Relaxed structures from a DFT study of a free-standing (011) film of 8 cation layers cut from polar orthorhombic (Pca21) HfO2; polar axis c, with 3 H2O taken up on each face and 1 × (H⁺ taken off on the positive face and H⁺ added on the negative face) per 37 Å² cell

They can include metastable forms, forms that only their symmetry keeps from distorting, and reference structures, such as a clean host or a free molecule. Many lattices were held, and may come from another functional. Learned potentials proposed many of the starting structures, and made any amorphous part.

A film (12 H, 16 Hf and 38 O atoms), relaxed in r2SCAN+rVV10:
66
Lattice="5.2247 0 0 0 7.1084 0 0 0 31.7" pbc="T T F"
H 5.059 3.336 7.005
O 5.195 3.864 7.793
H 4.739 5.4 7.787
O 4.441 6.319 8.065
H 3.444 6.332 8.177
H 2.34 0.557 8.528
O 1.956 6.783 8.656
H 2.728 4.494 9.108
O 4.009 1.582 9.502
Hf 0.236 0.091 9.757
O 1.332 1.919 9.81
Hf 5.147 3.334 9.751
O 3.212 4.304 9.921
O 0.672 5.127 10.37
Hf 2.81 1.674 11.275
O 3.933 6.868 11.264
O 1.322 0.139 11.611
Hf 2.381 5.361 11.566
O 4.522 2.779 11.706
O 1.904 3.331 12.16
O 3.839 5.119 13.092
Hf 5.003 7 13.157
Hf 0.179 3.55 13.341
O 3.255 1.006 13.373
O 1.232 5.437 13.383
O 0.644 1.545 13.974
O 3.98 3.337 14.887
Hf 2.784 5.191 14.954
Hf 2.435 1.752 15.06
O 1.376 3.631 15.177
O 4.541 6.354 15.161
O 1.94 6.876 15.71
O 3.84 1.553 16.649
Hf 5.045 3.4 16.747
Hf 0.17 7.087 16.839
O 1.227 1.838 16.951
O 3.287 4.573 16.955
O 0.673 5.098 17.469
O 3.98 6.866 18.401
Hf 2.775 1.632 18.492
Hf 2.419 5.275 18.632
O 1.374 0.039 18.727
O 4.531 2.802 18.745
O 1.919 3.311 19.263
O 3.843 5.123 20.223
Hf 5.043 6.943 20.221
O 3.305 0.998 20.463
Hf 0.133 3.472 20.504
O 1.196 5.352 20.549
O 0.678 1.493 21.007
O 3.881 3.26 21.921
Hf 2.758 5.033 22.01
Hf 2.458 1.743 22.117
O 1.402 3.518 22.329
O 4.48 6.371 22.317
H 0.887 6.659 22.721
O 1.853 6.83 22.751
H 4.276 7.058 22.987
H 0.398 3.447 23.734
O 3.477 1.404 23.889
O 3.112 4.811 24.214
H 3.959 4.263 24.427
H 3.076 0.752 24.473
H 4.636 2.529 24.475
O 5.172 3.353 24.605
H 2.385 4.395 24.695

A film (12 H, 16 Hf and 38 O atoms), relaxed in r2SCAN+rVV10:
66
Lattice="5.2247 0 0 0 7.1084 0 0 0 31.6" pbc="T T F"
H 0.021 3.452 6.994
O 0.071 4.019 7.766
H 4.416 5.52 7.768
H 1.35 5.83 7.807
O 4.182 6.429 8.075
H 3.166 6.572 8.115
O 1.651 6.636 8.252
H 2.76 4.389 9.035
O 4.041 1.637 9.426
Hf 0.224 0.119 9.639
O 1.371 1.888 9.675
Hf 5.206 3.335 9.7
O 3.241 4.285 9.862
O 0.679 5.144 10.325
Hf 2.83 1.691 11.166
O 3.928 6.881 11.151
O 1.336 0.157 11.495
Hf 2.394 5.371 11.49
O 4.552 2.771 11.643
O 1.913 3.337 12.061
O 3.866 5.13 13.002
Hf 5.021 7.018 13.051
O 3.269 1.005 13.28
Hf 0.201 3.565 13.262
O 1.259 5.457 13.3
O 0.665 1.549 13.89
O 4.001 3.345 14.799
Hf 2.811 5.203 14.868
Hf 2.458 1.755 14.969
O 1.402 3.639 15.087
O 4.566 6.367 15.066
O 1.966 6.884 15.629
O 3.862 1.562 16.56
Hf 5.068 3.406 16.66
Hf 0.191 7.095 16.747
O 1.249 1.845 16.863
O 3.312 4.584 16.867
O 0.697 5.106 17.378
O 4.002 6.874 18.312
Hf 2.797 1.64 18.403
Hf 2.441 5.283 18.543
O 1.395 0.047 18.639
O 4.552 2.811 18.657
O 1.94 3.318 19.174
O 3.864 5.131 20.135
Hf 5.065 6.95 20.132
O 3.327 1.006 20.374
Hf 0.154 3.479 20.416
O 1.217 5.359 20.46
O 0.7 1.501 20.918
O 3.902 3.267 21.834
Hf 2.78 5.04 21.922
Hf 2.48 1.75 22.029
O 1.424 3.525 22.241
O 4.5 6.379 22.23
H 0.907 6.667 22.633
O 1.874 6.837 22.662
H 4.296 7.065 22.9
H 0.418 3.454 23.647
O 3.495 1.413 23.802
O 3.132 4.819 24.126
H 3.979 4.271 24.34
H 3.094 0.761 24.387
H 4.656 2.537 24.389
O 5.193 3.36 24.518
H 2.405 4.401 24.606

A film (12 H, 16 Hf and 38 O atoms), relaxed in r2SCAN+rVV10:
66
Lattice="5.2247 0 0 0 7.1084 0 0 0 31.5" pbc="T T F"
H 0.268 3.396 6.984
H 4.438 5.608 7.597
O 0.238 4.001 7.729
H 1.292 5.644 7.706
O 1.526 6.572 7.93
H 2.545 6.611 7.944
O 4.066 6.333 8.13
H 3.42 5.034 9.07
O 4.025 1.67 9.357
Hf 0.127 0.1 9.525
O 1.358 1.798 9.529
Hf 0.046 3.335 9.662
O 3.324 4.365 9.791
O 0.7 5.204 10.176
Hf 2.796 1.669 11.053
O 3.903 6.885 11.06
O 1.304 0.155 11.415
Hf 2.373 5.368 11.384
O 4.503 2.752 11.578
O 1.821 3.341 11.831
O 3.841 5.117 12.912
Hf 5.006 7.012 12.958
O 3.248 0.995 13.196
Hf 0.17 3.553 13.174
O 1.236 5.429 13.208
O 0.652 1.543 13.796
O 3.982 3.333 14.711
Hf 2.791 5.193 14.775
Hf 2.441 1.736 14.884
O 1.39 3.622 14.99
O 4.547 6.358 14.976
O 1.944 6.869 15.541
O 3.843 1.549 16.475
Hf 5.049 3.393 16.571
Hf 0.17 7.081 16.66
O 1.228 1.832 16.776
O 3.293 4.572 16.777
O 0.678 5.091 17.287
O 3.983 6.86 18.224
Hf 2.776 1.627 18.315
Hf 2.421 5.269 18.454
O 1.376 0.032 18.551
O 4.53 2.801 18.568
O 1.918 3.305 19.085
O 3.842 5.118 20.047
Hf 5.045 6.937 20.044
O 3.306 0.994 20.286
Hf 0.132 3.467 20.328
O 1.196 5.345 20.372
O 0.679 1.489 20.829
O 3.88 3.255 21.745
Hf 2.758 5.027 21.833
Hf 2.458 1.738 21.94
O 4.479 6.366 22.141
O 1.402 3.513 22.153
H 0.885 6.654 22.543
O 1.852 6.825 22.572
H 4.275 7.053 22.812
H 0.396 3.443 23.559
O 3.474 1.4 23.713
O 3.11 4.807 24.036
H 3.957 4.259 24.25
H 3.073 0.748 24.297
H 4.634 2.526 24.3
O 5.169 3.349 24.43
H 2.383 4.39 24.516
